Relaxed structures from a DFT study of the aqueous equilibrium [VO(O2)(H2O)4]⁺ + H2O2 ⇌ [VO(H2O2)(O2)(H2O)3]⁺ + H2O; ligand, in any protonation state: peroxide

They can include metastable forms and fragments. Learned potentials proposed many of the starting structures.

A dissolved species (8 H, 8 O and 1 V atoms, charge +1, singlet), relaxed in B3LYP-D4 in a continuum of water:
17
pbc="F F F"
V 0.257 0.833 -0.301
O -0.068 -1.388 -0.628
O -1.251 -1.776 -1.331
O 1.081 2.209 0.587
O -0.261 2.498 0.274
O -1.765 0.741 -0.696
O 0.673 0.989 -1.814
O -0.337 -0.012 1.666
O 2.035 -0.162 0.155
H 0.654 -1.743 -1.184
H -1.619 -2.467 -0.745
H -2.013 -0.156 -1.018
H -2.336 0.94 0.066
H 0.042 0.436 2.44
H -0.202 -0.962 1.813
H 2.802 0.122 -0.373
H 2.307 -0.102 1.088

A dissolved species (6 H, 7 O and 1 V atoms, charge +1, singlet), relaxed in B3LYP-D4 in a continuum of water:
14
pbc="F F F"
V -0.621 -0.16 0.535
O 0.138 -1.616 -0.196
O 1.142 -1.408 -1.153
O -0.631 1.657 0.531
O 0.302 1.862 -0.535
O 1.07 -0.011 1.673
O -1.641 -0.664 1.606
O -1.821 -0.071 -1.114
H 1.446 -2.32 -1.332
H 1.095 2.2 -0.072
H 1.372 0.865 1.969
H 1.856 -0.525 1.414
H -2.125 0.797 -1.433
H -1.581 -0.605 -1.892

A dissolved species (8 H, 8 O and 1 V atoms, charge +1, singlet), relaxed in B3LYP-D4 in a continuum of water:
17
pbc="F F F"
V 0.101 0.983 0.181
O -0.543 -0.691 -1.202
O -1.781 -1.352 -0.924
O 0.299 1.762 1.835
O 1.425 1.939 1.013
O 1.114 -0.863 0.91
O -0.685 2.016 -0.713
O -1.571 0.257 1.134
O 1.629 0.801 -1.244
H -0.676 -0.353 -2.11
H -1.497 -2.283 -0.828
H 0.658 -1.713 0.8
H 1.372 -0.821 1.846
H -1.972 -0.479 0.613
H -1.414 -0.08 2.033
H 1.384 0.887 -2.182
H 2.158 -0.012 -1.163

A dissolved species (8 H, 8 O and 1 V atoms, charge +1, singlet), relaxed in B3LYP-D4 in a continuum of water:
17
pbc="F F F"
V 0.302 -0.755 -0.178
O -1.859 -0.596 -0.077
O -2.509 0.292 -0.987
O -0.203 -2.02 1.063
O 1.19 -1.907 0.957
O 0.167 0.674 1.592
O 0.221 -1.5 -1.563
O 2.254 -0.099 -0.393
O 0.026 1.102 -1.12
H -2.191 -0.305 0.797
H -2.912 -0.334 -1.621
H 0.267 0.22 2.445
H 0.799 1.411 1.619
H 2.386 0.697 -0.937
H 2.757 0.033 0.43
H -0.908 1.178 -1.415
H 0.214 1.909 -0.611

A dissolved species (6 H, 7 O and 1 V atoms, charge +1, singlet), relaxed in B3LYP-D4 in a continuum of water:
14
pbc="F F F"
V -0.265 -0.318 -0.158
O -1.402 -1.569 0.485
O -0.948 -0.68 1.48
O 0.61 0.066 -1.695
O -0.29 -1.012 -1.829
O 0.655 1.302 0.685
O -1.795 0.949 -0.577
O 1.358 -1.5 0.342
H 0.798 1.305 1.648
H 1.466 1.644 0.269
H -2.289 0.785 -1.4
H -1.589 1.901 -0.55
H 2.219 -1.188 0.012
H 1.471 -1.685 1.29

A dissolved species (6 H, 7 O and 1 V atoms, charge +1, singlet), relaxed in B3LYP-D4 in a continuum of water:
14
pbc="F F F"
V -0.288 0.3 -0.209
O -0.719 1.142 -1.73
O -1.671 1.332 -0.722
O 1.184 -0.028 1.316
O 0.963 1.247 0.703
O -0.733 -1.385 -0.351
O -1.416 0.417 1.567
O 1.386 -0.238 -1.373
H 1.188 -0.88 -2.077
H 1.85 0.505 -1.799
H 2.023 -0.349 0.914
H -2.373 0.286 1.443
H -1.148 -0.238 2.236
H -0.245 -2.11 0.082

A dissolved species (8 H, 8 O and 1 V atoms, charge +1, singlet), relaxed in B3LYP-D4 in a continuum of water:
17
pbc="F F F"
V -0.56 0.019 0.162
O -1.604 -0.877 1.389
O -1.882 -1.219 0.079
O 1.103 0.764 -0.242
O 1.629 0.778 -1.548
O 0.23 0.67 1.993
O -0.576 -0.436 -1.851
O 0.728 -1.755 0.275
O -1.533 1.457 -0.062
H 2.46 0.271 -1.458
H -0.417 0.873 2.691
H 0.329 -2.56 0.644
H 0.811 1.448 1.916
H 1.555 -1.615 0.766
H 0.211 -0.009 -2.264
H -1.366 -0.143 -2.338
H -1.117 2.334 -0.151

A dissolved species (6 H, 7 O and 1 V atoms, charge +1, singlet), relaxed in B3LYP-D4 in a continuum of water:
14
pbc="F F F"
V -0.394 -0.457 -0.458
O 1.506 -1.078 0.403
O 2.009 -0.357 1.529
O 0.412 -1.444 -1.769
O -0.782 -0.846 -2.201
O -1.176 -1.402 0.517
O -2.061 0.74 -0.781
O 0.281 1.221 0.388
H 2.259 -1.057 -0.224
H 1.731 -0.928 2.273
H -2.463 1.147 0.007
H -1.967 1.447 -1.444
H 0.954 1.069 1.095
H -0.309 1.945 0.665

A dissolved species (6 H, 7 O and 1 V atoms, charge +1, singlet), relaxed in B3LYP-D4 in a continuum of water:
14
pbc="F F F"
V 0.387 0.428 0.275
O 0.985 -1.25 -0.917
O 0.754 -2.533 -0.33
O 0.861 0.729 2.015
O 1.501 -0.389 1.454
O 1.229 1.338 -0.685
O -1 1.882 0.796
O -1.331 -0.318 -0.466
H 1.944 -1.251 -1.116
H 0.203 -2.961 -1.015
H -1.227 2.514 0.089
H -0.782 2.417 1.58
H -1.355 -0.773 -1.327
H -2.167 0.168 -0.354

A dissolved species with 12 outer waters (32 H, 20 O and 1 V atoms, charge +1, singlet), relaxed in B3LYP-D4 in a continuum of water:
53
pbc="F F F"
V 0.13 0.787 -1.384
O -0.44 -1.344 -1.524
O -1.819 -1.646 -1.779
O 1.27 2.144 -0.862
O -0.082 2.538 -0.791
O -1.921 0.873 -1.206
O 0.104 0.896 -2.961
O 0.065 0.121 0.759
O 1.855 -0.295 -1.307
H 0.031 -1.768 -2.336
H -2.057 -2.199 -0.966
H -2.259 -0.023 -1.46
H -2.241 1.03 -0.272
H 0.711 0.577 1.356
H 0.152 -0.847 0.953
H 2.317 -0.41 -2.186
H 2.525 0.016 -0.628
O 0.152 -2.486 1.486
H -0.637 -2.865 1.031
H 0.902 -3.051 1.248
O 2.863 -0.717 -3.717
H 3.773 -1.039 -3.796
H 2.803 0.103 -4.275
O -2.299 -3.023 0.386
H -2.755 -3.875 0.309
H -2.77 -2.504 1.103
O 3.56 0.559 0.521
H 2.991 0.935 1.232
H 4.061 -0.155 0.945
O 0.664 -2.35 -3.599
H 0.926 -3.277 -3.487
H 1.504 -1.849 -3.74
O 2.537 1.553 -5.158
H 2.432 2.302 -4.548
H 3.279 1.806 -5.73
O -1.062 -2.064 3.95
H -0.702 -1.263 4.36
H -0.495 -2.224 3.162
O 0.036 3.556 1.831
H -0.137 3.224 0.925
H -0.824 3.466 2.295
O -3.307 -1.538 2.364
H -3.126 -0.623 2.045
H -2.588 -1.702 3.018
O -2.509 3.201 2.989
H -3.147 3.905 2.787
H -2.592 3.05 3.944
O 1.736 1.536 2.366
H 1.159 2.344 2.291
H 1.749 1.294 3.304
O -2.467 0.924 1.392
H -2.536 1.733 1.949
H -1.517 0.663 1.407

A dissolved species with 12 outer waters (32 H, 20 O and 1 V atoms, charge +1, singlet), relaxed in B3LYP-D4 in a continuum of water:
53
pbc="F F F"
V 0.344 1.045 -1.397
O 0.786 -1.04 -0.924
O -0.278 -1.956 -0.652
O 0.484 2.865 -1.063
O -0.741 2.526 -1.667
O -1.409 0.107 -1.872
O 1.043 0.849 -2.809
O -0.525 0.842 0.592
O 2.159 1.083 -0.4
H 1.36 -1.52 -1.638
H -0.204 -2.033 0.353
H -1.406 -0.79 -1.467
H -2.241 0.585 -1.55
H -0.099 1.137 1.431
H -1.077 0.08 0.816
H 2.868 0.622 -0.94
H 2.163 0.604 0.477
O 2.298 -0.24 1.931
H 1.655 -0.989 1.942
H 3.165 -0.619 2.14
O -1.266 -0.45 3.594
H -2.107 -0.125 3.168
H -1.521 -0.795 4.463
O -3.472 0.483 2.368
H -3.717 -0.086 1.623
H -3.282 1.364 1.961
O 0.52 1.58 3.017
H 1.33 1.058 2.829
H -0.099 0.929 3.421
O -0.394 3.809 1.48
H -0.036 3.156 2.116
H -0.019 3.523 0.62
O 3.986 -0.222 -1.83
H 4.745 -0.505 -1.298
H 3.528 -1.05 -2.091
O 0.785 -4.431 -1.763
H 0.315 -3.728 -1.271
H 1.157 -5.01 -1.081
O -2.957 2.904 1.154
H -3.563 3.631 1.364
H -2.04 3.267 1.278
O 2.231 -2.266 -2.625
H 1.894 -1.997 -3.518
H 1.906 -3.181 -2.455
O -3.535 1.406 -1.093
H -3.328 1.969 -0.307
H -4.27 0.839 -0.817
O 0.182 -2.03 1.935
H 0.268 -2.918 2.314
H -0.403 -1.521 2.558
O 1.293 -1.079 -4.884
H 0.43 -1.385 -5.202
H 1.094 -0.298 -4.329
